Relaxed surfaces of KTi2Sc2B6O2 (P-3m1)

Miller indices refer to the conventional cell with roughly a = 3.1 Å, c = 16.4 Å. A slab's termination, or an adsorbate's site, needn't be the most stable one. Unless it was free, the lattice is the bulk crystal's, which may come from another functional.

A (0001) slab (12 B, 2 K, 4 O, 4 Sc and 4 Ti atoms), relaxed in r2SCAN:
26
Lattice="3.0816 0 0 0 5.3376 0 0 0 31.9584" pbc="T T F"
K 0 0.012 7.835
O 1.541 0.848 9.855
O 0 3.602 9.858
Sc 1.541 2.669 10.792
Sc 0 0 10.96
B 0 1.786 12.743
B 1.541 0.894 12.814
B 0 3.554 12.811
B 1.541 4.441 12.756
Ti 0 0 14.386
Ti 1.541 2.669 14.389
B 1.541 0.89 15.991
B 0 1.779 15.968
B 0 3.558 15.987
B 1.541 4.448 15.972
Ti 0 0 17.57
Ti 1.541 2.669 17.572
B 0 1.775 19.145
B 1.541 4.453 19.147
B 1.541 0.883 19.215
B 0 3.565 19.203
Sc 1.541 2.669 20.998
Sc 0 0 21.166
O 0 1.82 22.103
O 1.541 4.404 22.1
K 1.541 2.657 24.123

A (01-13) slab (30 B, 5 K, 10 O, 10 Sc and 10 Ti atoms), relaxed in r2SCAN with the first 25 atoms held:
65
Lattice="3.0816 0 0 -1.5408 18.2486 0 0 0 28.5168" pbc="T T F"
B 0 0.791 12.255
Ti 1.541 2.602 12.361
B 0 4.414 12.466
O 0 12.298 12.576
Sc 1.541 13.712 12.876
B 0 15.729 12.881
B 1.541 4.861 13.237
Sc 0 6.879 13.242
O 1.541 8.292 13.542
B 1.541 16.176 13.653
Ti 0 17.988 13.758
B 0 1.551 13.864
K 1.541 10.881 14.258
B 1.541 1.961 14.653
Ti 0 3.773 14.759
B 1.541 5.585 14.864
O 1.541 13.469 14.975
Sc 0 14.883 15.274
B 1.541 16.9 15.279
B 0 6.032 15.636
Sc 1.541 8.05 15.641
O 0 9.463 15.94
B 0 17.347 16.051
Ti 0 0.911 16.156
B 1.541 2.722 16.262
K 1.541 8.526 6.597
O 0 10.42 7.302
Sc 1.541 11.544 7.922
B 0 13.569 8.268
B 1.541 14.004 8.745
Ti 0 15.749 9.067
B 1.541 17.441 9.208
B 0 17.919 9.8
Ti 0 1.482 10.031
O 1.541 11.271 9.988
B 1.541 3.154 10.158
Sc 0 12.558 10.473
B 1.541 14.651 10.503
B 0 3.62 10.834
Sc 1.541 5.633 10.839
O 0 6.905 11.055
K 0 9.442 11.189
B 0 15.044 11.272
Ti 1.541 16.847 11.426
B 1.541 0.412 11.465
B 0 3.101 17.052
Ti 1.541 4.914 17.091
B 0 6.717 17.245
K 0 12.319 17.327
O 0 14.856 17.462
Sc 1.541 16.128 17.678
B 0 18.141 17.683
B 1.541 7.11 18.014
Sc 0 9.204 18.044
B 0 0.358 18.359
Ti 1.541 2.03 18.486
O 1.541 10.49 18.529
B 0 3.842 18.717
B 1.541 4.32 19.309
Ti 0 6.013 19.449
B 1.541 7.757 19.772
B 0 8.192 20.249
Sc 1.541 10.217 20.595
O 0 11.341 21.214
K 1.541 13.235 21.92

A (01-13) slab (48 B, 8 K, 16 O, 16 Sc and 16 Ti atoms), relaxed in r2SCAN with the first 22 atoms held:
104
Lattice="3.0816 0 0 -1.5408 18.2486 0 0 0 35.7114" pbc="T T F"
O 0 9.463 15.94
B 0 17.347 16.051
Ti 0 0.911 16.156
B 1.541 2.722 16.262
K 0 12.052 16.657
B 0 3.132 17.051
Ti 1.541 4.944 17.157
B 0 6.756 17.262
O 0 14.64 17.373
Sc 1.541 16.053 17.673
B 0 18.071 17.678
B 1.541 7.203 18.034
Sc 0 9.22 18.039
O 1.541 10.634 18.339
B 0 0.269 18.449
Ti 1.541 2.081 18.554
B 0 3.893 18.66
K 1.541 13.222 19.055
B 1.541 4.303 19.45
Ti 0 6.115 19.555
B 1.541 7.927 19.66
O 1.541 15.811 19.771
K 1.541 9.005 5.811
O 0 10.584 7.114
Sc 1.541 11.759 7.719
B 0 13.703 8.171
B 1.541 14.118 8.701
Ti 0 15.841 9.06
B 1.541 17.509 9.242
K 0 9.168 9.707
O 1.541 11.324 9.768
B 0 17.978 9.847
Ti 0 1.51 10.084
B 1.541 3.158 10.216
Sc 0 12.607 10.339
B 1.541 14.715 10.473
Sc 1.541 5.592 10.825
B 0 3.623 10.875
O 0 6.899 10.995
B 0 15.12 11.255
B 1.541 0.451 11.512
Ti 1.541 16.888 11.451
B 0 0.824 12.307
O 0 12.404 12.401
Ti 1.541 2.623 12.453
B 0 4.399 12.489
Sc 1.541 13.752 12.797
B 0 15.771 12.91
Sc 0 6.932 13.142
B 1.541 4.888 13.231
O 1.541 8.207 13.525
K 1.541 10.721 13.713
B 1.541 16.194 13.678
Ti 0 18.014 13.803
B 0 1.569 13.911
B 1.541 1.974 14.681
Ti 0 3.796 14.781
B 1.541 5.605 14.866
O 1.541 13.47 14.909
Sc 0 14.848 15.262
B 1.541 16.897 15.298
B 0 6.048 15.628
Sc 1.541 8.094 15.615
B 0 0.978 20.083
Sc 0 17.18 20.096
B 0 8.377 20.414
Sc 1.541 10.426 20.45
B 1.541 1.42 20.845
O 0 11.804 20.803
Ti 0 3.229 20.931
B 1.541 5.051 21.03
B 0 5.456 21.801
Ti 1.541 7.26 21.909
B 0 9.08 22.033
K 0 14.553 21.999
O 0 17.067 22.186
B 1.541 2.137 22.48
Sc 0 0.093 22.569
B 1.541 9.503 22.801
Sc 0 11.522 22.915
B 0 2.626 23.223
Ti 1.541 4.402 23.258
O 1.541 12.87 23.311
B 0 6.201 23.404
B 1.541 6.575 24.2
Ti 0 8.385 24.26
B 1.541 10.154 24.456
O 0 0.126 24.717
B 0 3.402 24.836
Sc 1.541 1.433 24.887
B 0 10.559 25.238
Sc 1.541 12.667 25.372
B 1.541 3.867 25.496
Ti 0 5.515 25.627
B 1.541 7.296 25.864
O 0 13.95 25.943
K 1.541 16.105 26.004
B 0 7.765 26.469
Ti 1.541 9.433 26.651
B 0 11.156 27.01
B 1.541 11.571 27.54
Sc 0 13.515 27.992
O 1.541 14.69 28.598
K 0 16.269 29.901

A (10-13) slab (30 B, 5 K, 10 O, 10 Sc and 10 Ti atoms), relaxed in r2SCAN with the first 23 atoms held:
65
Lattice="3.0816 0 0 1.5408 18.2486 0 0 0 27.9626" pbc="T T F"
B 1.541 15.136 11.988
Ti 3.082 13.305 12.083
B 1.541 11.436 12.161
B 1.541 0.121 12.576
Sc 3.082 2.195 12.599
Sc 1.541 9.028 12.965
B 3.082 11.102 12.988
B 1.541 18.036 13.404
Ti 3.082 16.167 13.481
B 1.541 14.336 13.577
O 1.541 2.828 13.898
K 3.082 5.026 13.981
O 1.541 7.224 14.065
B 3.082 13.965 14.386
Ti 1.541 12.134 14.482
B 3.082 10.265 14.559
Sc 1.541 1.024 14.997
B 1.541 17.199 14.975
Sc 3.082 7.857 15.364
B 1.541 9.931 15.386
B 3.082 16.865 15.802
Ti 1.541 14.996 15.879
B 3.082 13.165 15.975
K 3.082 8.913 7.257
Sc 3.082 4.172 7.533
B 1.541 2.272 7.824
B 3.082 1.929 8.479
O 1.541 4.876 8.693
Ti 1.541 0.14 8.781
B 1.541 16.705 8.924
O 1.541 9.418 9.252
B 3.082 16.23 9.535
Ti 1.541 14.41 9.761
B 3.082 12.755 9.894
Sc 1.541 3.35 10.146
B 3.082 1.188 10.162
Sc 3.082 10.135 10.349
K 1.541 6.773 10.485
B 1.541 12.283 10.571
B 1.541 0.918 10.998
B 3.082 15.489 11.185
Ti 1.541 17.312 11.151
O 3.082 3.934 11.348
O 3.082 8.531 11.694
O 3.082 1.522 16.269
O 3.082 6.118 16.614
Ti 3.082 10.989 16.811
B 1.541 12.811 16.778
B 1.541 9.134 16.964
B 3.082 16.018 17.391
K 1.541 3.28 17.478
Sc 1.541 18.166 17.614
Sc 1.541 6.703 17.816
B 3.082 8.864 17.801
B 1.541 15.546 18.068
Ti 3.082 13.891 18.201
B 1.541 12.071 18.427
O 1.541 0.634 18.71
B 3.082 11.596 19.038
Ti 1.541 9.912 19.182
O 1.541 5.176 19.269
B 3.082 8.124 19.484
B 1.541 7.78 20.138
Sc 3.082 5.88 20.43
K 3.082 1.14 20.705

A (10-13) slab (48 B, 8 K, 16 O, 16 Sc and 16 Ti atoms), relaxed in r2SCAN with the first 22 atoms held:
104
Lattice="3.0816 0 0 1.5408 18.2486 0 0 0 35.1572" pbc="T T F"
B 3.082 16.865 15.802
Ti 1.541 14.996 15.879
B 3.082 13.165 15.975
O 3.082 1.657 16.296
K 1.541 3.855 16.38
O 3.082 6.053 16.463
B 1.541 12.794 16.784
Ti 3.082 10.963 16.88
B 1.541 9.094 16.957
B 3.082 16.028 17.373
Sc 1.541 18.102 17.395
Sc 1.541 6.686 17.762
B 3.082 8.76 17.784
B 1.541 15.694 18.2
Ti 3.082 13.825 18.277
B 1.541 11.994 18.373
O 1.541 0.486 18.695
K 3.082 2.684 18.778
O 1.541 4.882 18.861
B 3.082 11.623 19.182
Ti 1.541 9.792 19.278
B 3.082 7.923 19.355
Sc 3.082 3.948 7.38
K 3.082 11.022 7.438
B 1.541 2.105 7.767
B 3.082 1.801 8.451
O 1.541 4.77 8.482
Ti 1.541 0.033 8.784
B 1.541 16.616 8.959
O 1.541 9.69 9.171
B 3.082 16.155 9.589
K 1.541 7.087 9.724
Ti 1.541 14.377 9.824
B 3.082 12.723 9.944
Sc 1.541 3.294 10.017
B 3.082 1.114 10.141
Sc 3.082 10.179 10.38
B 1.541 12.263 10.625
B 1.541 0.859 10.988
O 3.082 3.881 11.207
B 3.082 15.444 11.242
Ti 1.541 17.26 11.18
O 3.082 8.447 11.572
B 1.541 15.075 12.037
B 1.541 11.406 12.175
Ti 3.082 13.261 12.174
Sc 3.082 2.184 12.524
B 1.541 0.092 12.597
Sc 1.541 8.943 12.869
B 3.082 11.055 12.99
K 3.082 5.276 13.353
B 1.541 18.034 13.424
Ti 3.082 16.14 13.527
B 1.541 14.31 13.627
O 1.541 2.829 13.78
O 1.541 7.285 14.063
B 3.082 13.945 14.412
Ti 1.541 12.104 14.501
B 3.082 10.238 14.557
Sc 1.541 1.051 14.983
B 1.541 17.208 14.993
Sc 3.082 7.819 15.365
B 1.541 9.913 15.384
B 1.541 14.875 19.773
Sc 3.082 16.97 19.792
Sc 3.082 5.488 20.174
B 1.541 7.58 20.164
B 3.082 14.55 20.6
B 3.082 10.843 20.745
Ti 1.541 12.684 20.657
O 1.541 17.503 21.094
O 3.082 3.71 21.378
B 1.541 10.478 21.53
Ti 3.082 8.648 21.63
B 1.541 6.754 21.733
K 1.541 1.264 21.804
B 3.082 13.734 22.168
Sc 1.541 15.846 22.288
Sc 1.541 4.356 22.633
B 3.082 6.448 22.56
Ti 3.082 11.527 22.984
B 1.541 13.382 22.982
B 1.541 9.713 23.121
O 3.082 16.341 23.585
B 3.082 9.344 23.916
O 1.541 2.659 23.951
Ti 1.541 7.529 23.977
B 3.082 5.681 24.169
B 1.541 12.525 24.532
Sc 3.082 14.609 24.777
B 1.541 5.426 25.016
Sc 3.082 3.246 25.14
B 3.082 12.065 25.214
Ti 1.541 10.412 25.333
K 1.541 17.701 25.433
B 3.082 8.633 25.568
O 1.541 15.098 25.986
B 1.541 8.172 26.198
Ti 3.082 6.506 26.373
O 3.082 1.77 26.675
B 1.541 4.739 26.707
B 3.082 4.435 27.391
K 3.082 13.767 27.719
Sc 1.541 2.592 27.777

A (01-12) slab (30 B, 5 K, 10 O, 10 Sc and 10 Ti atoms), relaxed in r2SCAN with the first 25 atoms held:
65
Lattice="3.0816 0 0 0 17.2452 0 0 0 28.8678" pbc="T T F"
Ti 1.541 16.557 12.279
B 1.541 4.456 12.476
B 0 1.091 12.636
Sc 0 6.453 12.761
O 0 11.912 12.855
O 1.541 7.811 13.255
Sc 1.541 13.27 13.349
B 1.541 1.387 13.475
B 0 15.267 13.634
Ti 0 3.166 13.831
B 1.541 4.946 14.187
K 1.541 10.275 14.324
B 1.541 15.603 14.461
Ti 0 0.138 14.817
B 0 5.282 15.014
B 1.541 1.917 15.173
Sc 1.541 7.279 15.299
O 1.541 12.738 15.393
O 0 8.637 15.793
Sc 0 14.096 15.887
B 0 2.213 16.012
B 1.541 16.093 16.172
Ti 1.541 3.992 16.369
B 0 5.772 16.725
K 0 11.101 16.862
K 1.541 8.977 6.37
O 0 10.731 7.375
Sc 1.541 11.76 8.14
B 0 13.727 8.748
Ti 0 1.604 8.943
B 1.541 3.204 9.214
B 1.541 14.078 9.306
Ti 0 15.738 9.85
B 0 3.556 9.955
B 1.541 0.285 10.116
O 1.541 11.218 10.147
Sc 1.541 5.531 10.226
O 0 6.76 10.596
Sc 0 12.441 10.807
B 0 0.56 10.957
K 0 9.248 11.036
B 1.541 14.473 11.13
Ti 1.541 2.317 11.355
B 0 4.072 11.668
B 0 14.788 11.939
B 0 16.436 16.982
Ti 1.541 0.952 17.295
B 1.541 6.098 17.521
B 0 2.728 17.698
Sc 0 8.161 17.838
O 0 13.64 18.268
O 1.541 9.436 18.375
Sc 1.541 14.982 18.381
B 1.541 2.994 18.551
B 0 16.939 18.691
Ti 0 4.842 18.872
B 1.541 6.583 19.306
B 1.541 0.022 19.418
Ti 0 1.636 19.779
B 0 6.913 19.875
K 1.541 12.067 20.208
B 1.541 3.482 20.307
Sc 1.541 8.932 20.433
B 0 3.657 20.775
O 0 10.082 20.898

A (01-12) slab (42 B, 7 K, 14 O, 14 Sc and 14 Ti atoms), relaxed in r2SCAN with the first 25 atoms held:
91
Lattice="3.0816 0 0 0 17.2452 0 0 0 33.9433" pbc="T T F"
Ti 0 0.138 14.817
B 0 5.282 15.014
B 1.541 1.917 15.173
Sc 1.541 7.279 15.299
O 1.541 12.738 15.393
O 0 8.637 15.793
Sc 0 14.096 15.887
B 0 2.213 16.012
B 1.541 16.093 16.172
Ti 1.541 3.992 16.369
B 0 5.772 16.725
K 0 11.101 16.862
B 0 16.429 16.999
Ti 1.541 0.964 17.355
B 1.541 6.108 17.551
B 0 2.743 17.711
Sc 0 8.105 17.837
O 0 13.564 17.931
O 1.541 9.463 18.33
Sc 1.541 14.922 18.424
B 1.541 3.039 18.55
B 0 16.919 18.71
Ti 0 4.818 18.907
B 1.541 6.598 19.263
K 1.541 11.927 19.399
K 1.541 9.506 5.716
O 0 10.871 7.251
Sc 1.541 11.958 8.004
B 0 13.82 8.708
Ti 0 1.583 8.976
B 1.541 3.18 9.228
B 1.541 14.142 9.31
K 0 9.151 9.589
Ti 0 15.775 9.876
B 0 3.54 9.962
O 1.541 11.255 9.981
B 1.541 0.3 10.165
Sc 1.541 5.491 10.193
O 0 6.755 10.53
Sc 0 12.452 10.724
B 0 0.577 11.005
B 1.541 14.499 11.135
Ti 1.541 2.323 11.387
B 0 4.081 11.672
B 0 14.82 11.951
Ti 1.541 16.577 12.323
B 1.541 4.469 12.471
B 0 1.095 12.693
Sc 0 6.501 12.671
O 0 11.997 12.754
O 1.541 7.698 13.234
Sc 1.541 13.265 13.331
B 1.541 1.389 13.515
B 0 15.287 13.652
K 1.541 10.137 13.819
Ti 0 3.175 13.854
B 1.541 4.945 14.194
B 1.541 15.595 14.476
B 1.541 0.008 19.53
Ti 0 1.777 19.876
B 0 6.923 20.075
B 1.541 3.569 20.23
Sc 1.541 8.941 20.36
O 1.541 14.415 20.608
O 0 10.264 20.84
Sc 0 15.781 20.878
B 0 3.863 21.065
B 1.541 0.469 21.27
Ti 1.541 5.645 21.427
B 0 7.432 21.773
B 0 0.797 22.079
Ti 1.541 2.597 22.351
B 1.541 7.763 22.572
K 0 13.081 22.608
B 0 4.39 22.756
Sc 0 9.838 22.863
O 1.541 11.095 23.411
B 1.541 4.659 23.607
Sc 1.541 16.633 23.618
B 0 1.381 23.759
Ti 0 6.527 23.929
O 0 15.375 24
B 1.541 8.274 24.361
B 1.541 1.709 24.493
Ti 0 3.312 24.837
B 0 8.623 24.925
B 1.541 5.171 25.359
Sc 1.541 10.684 25.445
B 0 5.347 25.826
O 0 11.851 25.932
K 1.541 13.981 25.89

A (11-20) slab (42 B, 7 K, 14 O, 14 Sc and 14 Ti atoms), relaxed in r2SCAN with the first 39 atoms held:
91
Lattice="5.3376 0 0 0 16.3984 0 0 0 24.8049" pbc="T T F"
B 3.558 0.011 10.862
Ti 0 1.593 10.862
B 1.779 3.175 10.862
B 3.558 3.238 10.862
Sc 0 5.049 10.862
O 1.779 6.188 10.862
K 0 8.199 10.862
O 3.558 10.211 10.862
Sc 0 11.35 10.862
B 1.779 13.16 10.862
B 3.558 13.223 10.862
Ti 0 14.806 10.862
B 1.779 16.387 10.862
B 0.89 0.011 12.402
Ti 2.669 1.593 12.402
B 0.89 3.238 12.402
B 4.448 3.175 12.402
Sc 2.669 5.049 12.402
O 4.448 6.188 12.402
K 2.669 8.199 12.402
O 0.89 10.211 12.402
Sc 2.669 11.35 12.402
B 0.89 13.223 12.402
B 4.448 13.16 12.402
Ti 2.669 14.806 12.402
B 4.448 16.387 12.402
B 3.558 0.011 13.943
Ti 0 1.593 13.943
B 1.779 3.175 13.943
B 3.558 3.238 13.943
Sc 0 5.049 13.943
O 1.779 6.188 13.943
K 0 8.199 13.943
O 3.558 10.211 13.943
Sc 0 11.35 13.943
B 1.779 13.16 13.943
B 3.558 13.223 13.943
Ti 0 14.806 13.943
B 1.779 16.387 13.943
K 0 8.199 7.121
Sc 0.086 4.812 7.71
Sc 5.252 11.586 7.71
Ti 0.013 1.541 7.838
O 1.552 6.133 7.777
O 3.785 10.265 7.777
Ti 5.325 14.858 7.838
B 1.801 0.013 7.864
B 1.841 3.069 7.879
B 3.495 3.137 7.904
B 1.843 13.261 7.904
B 3.497 13.329 7.879
B 3.537 16.385 7.864
K 2.669 8.199 8.975
Sc 2.646 5.114 9.175
O 4.438 6.084 9.158
O 0.9 10.314 9.158
Sc 2.692 11.284 9.175
B 4.451 0.002 9.347
B 4.454 3.143 9.329
B 0.878 3.21 9.342
B 4.46 13.188 9.342
B 0.884 13.255 9.329
B 0.886 16.396 9.347
Ti 2.671 1.573 9.359
Ti 2.667 14.825 9.359
Ti 2.671 1.573 15.445
Ti 2.667 14.825 15.445
B 4.451 0.002 15.458
B 4.454 3.143 15.476
B 0.878 3.21 15.463
B 4.46 13.188 15.463
B 0.884 13.255 15.476
B 0.886 16.396 15.458
Sc 2.646 5.114 15.63
O 4.438 6.084 15.647
O 0.9 10.314 15.647
Sc 2.692 11.284 15.63
K 2.669 8.199 15.83
B 1.801 0.013 16.941
B 1.841 3.069 16.926
B 3.495 3.137 16.901
B 1.843 13.261 16.901
B 3.497 13.329 16.926
B 3.537 16.385 16.941
Ti 0.013 1.541 16.967
O 1.552 6.133 17.028
O 3.785 10.265 17.028
Ti 5.325 14.858 16.967
Sc 0.086 4.812 17.095
Sc 5.252 11.586 17.095
K 0 8.199 17.684

A (10-12) slab (30 B, 5 K, 10 O, 10 Sc and 10 Ti atoms), relaxed in r2SCAN with the first 25 atoms held:
65
Lattice="3.0816 0 0 0 17.2452 0 0 0 28.7308" pbc="T T F"
B 0 12.023 12.002
B 1.541 15.307 12.135
Sc 1.541 9.966 12.268
Sc 0 3.149 12.855
B 0 15.053 12.988
B 1.541 1.092 13.121
Ti 1.541 13.253 13.338
O 1.541 8.333 13.607
B 0 11.413 13.674
K 0 6.145 13.831
B 0 0.877 13.987
O 1.541 3.956 14.054
Ti 1.541 16.282 14.323
B 1.541 11.197 14.54
B 0 14.481 14.673
Sc 0 9.14 14.806
Sc 1.541 2.323 15.393
B 1.541 14.227 15.526
B 0 0.266 15.659
Ti 0 12.427 15.875
O 0 7.507 16.145
B 1.541 10.587 16.212
K 1.541 5.319 16.368
B 1.541 0.051 16.525
O 0 3.13 16.592
K 0 8.427 6.836
Sc 0 4.421 7.57
B 1.541 2.583 8.133
O 1.541 5.307 8.613
O 1.541 9.591 8.566
B 0 2.335 8.824
B 0 12.929 8.975
Ti 1.541 0.608 9.369
B 1.541 12.785 9.408
Sc 0 10.491 9.487
B 0 16.197 9.723
Sc 1.541 3.958 10.27
K 1.541 7.235 10.398
B 1.541 15.842 10.422
B 0 1.833 10.591
Ti 0 14.09 10.871
O 0 9.232 11.127
B 1.541 12.202 11.137
O 0 4.741 11.381
B 1.541 1.685 11.457
Ti 0 17.101 11.859
Ti 0 15.474 16.783
B 0 10.373 17.044
B 1.541 13.699 17.192
Sc 1.541 8.342 17.384
B 0 13.455 18.031
Sc 0 1.672 18.146
B 1.541 16.695 18.189
Ti 1.541 11.647 18.323
B 0 9.811 18.741
B 0 16.313 18.902
O 1.541 2.499 19.063
O 1.541 6.753 19.08
Ti 1.541 14.721 19.29
B 1.541 9.706 19.613
B 0 12.948 19.754
K 0 4.346 19.971
Sc 0 7.733 19.951
B 1.541 12.584 20.441
Ti 0 10.974 20.757

A (10-12) slab (42 B, 7 K, 14 O, 14 Sc and 14 Ti atoms), relaxed in r2SCAN with the first 25 atoms held:
91
Lattice="3.0816 0 0 0 17.2452 0 0 0 33.8063" pbc="T T F"
B 1.541 11.197 14.54
B 0 14.481 14.673
Sc 0 9.14 14.806
Sc 1.541 2.323 15.393
B 1.541 14.227 15.526
B 0 0.266 15.659
Ti 0 12.427 15.875
O 0 7.507 16.145
B 1.541 10.587 16.212
K 1.541 5.319 16.368
B 1.541 0.051 16.525
O 0 3.13 16.592
Ti 0 15.456 16.861
B 0 10.371 17.077
B 1.541 13.655 17.211
Sc 1.541 8.314 17.343
Sc 0 1.497 17.931
B 0 13.401 18.064
B 1.541 16.685 18.197
Ti 1.541 11.601 18.413
O 1.541 6.681 18.683
B 0 9.761 18.75
K 0 4.493 18.906
O 1.541 2.304 19.129
B 0 16.47 19.062
K 0 8.99 6.513
Sc 0 4.303 7.481
B 1.541 2.483 8.083
O 1.541 5.181 8.514
O 1.541 9.718 8.479
B 0 2.254 8.791
B 0 12.995 8.979
Ti 1.541 0.549 9.374
B 1.541 12.826 9.417
Sc 0 10.57 9.471
B 0 16.154 9.75
K 1.541 7.356 9.872
Sc 1.541 3.908 10.196
B 1.541 15.816 10.466
B 0 1.793 10.579
Ti 0 14.077 10.904
O 0 9.176 11.044
B 1.541 12.179 11.129
O 0 4.704 11.278
B 1.541 1.651 11.453
Ti 0 17.086 11.875
B 0 11.988 11.993
Sc 1.541 9.9 12.205
B 1.541 15.3 12.184
Sc 0 3.152 12.809
B 0 15.045 13.016
B 1.541 1.087 13.144
K 0 6.289 13.332
Ti 1.541 13.237 13.339
O 1.541 8.404 13.614
B 0 11.405 13.667
B 0 0.888 14.001
O 1.541 3.95 13.963
Ti 1.541 16.275 14.356
Ti 1.541 14.653 19.38
B 1.541 9.537 19.587
B 0 12.85 19.725
Sc 0 7.489 19.873
Sc 1.541 0.748 20.514
B 1.541 12.594 20.555
B 0 15.9 20.736
Ti 0 10.797 20.907
B 1.541 8.921 21.246
O 0 5.794 21.389
B 1.541 15.686 21.597
O 0 1.425 21.681
Ti 0 13.849 21.848
B 0 8.735 22.108
B 1.541 12.059 22.233
Sc 1.541 6.738 22.367
K 1.541 3.422 22.451
B 0 11.808 23.074
Sc 0 0.038 23.285
B 1.541 15.079 23.265
Ti 1.541 9.988 23.37
B 0 8.179 23.814
B 0 14.681 23.976
O 1.541 0.957 24.179
Ti 1.541 13.072 24.34
B 1.541 7.971 24.642
B 0 11.297 24.803
O 1.541 4.725 25.346
Sc 0 5.997 25.261
B 1.541 10.907 25.488
K 0 2.492 25.725
Ti 0 9.299 25.795
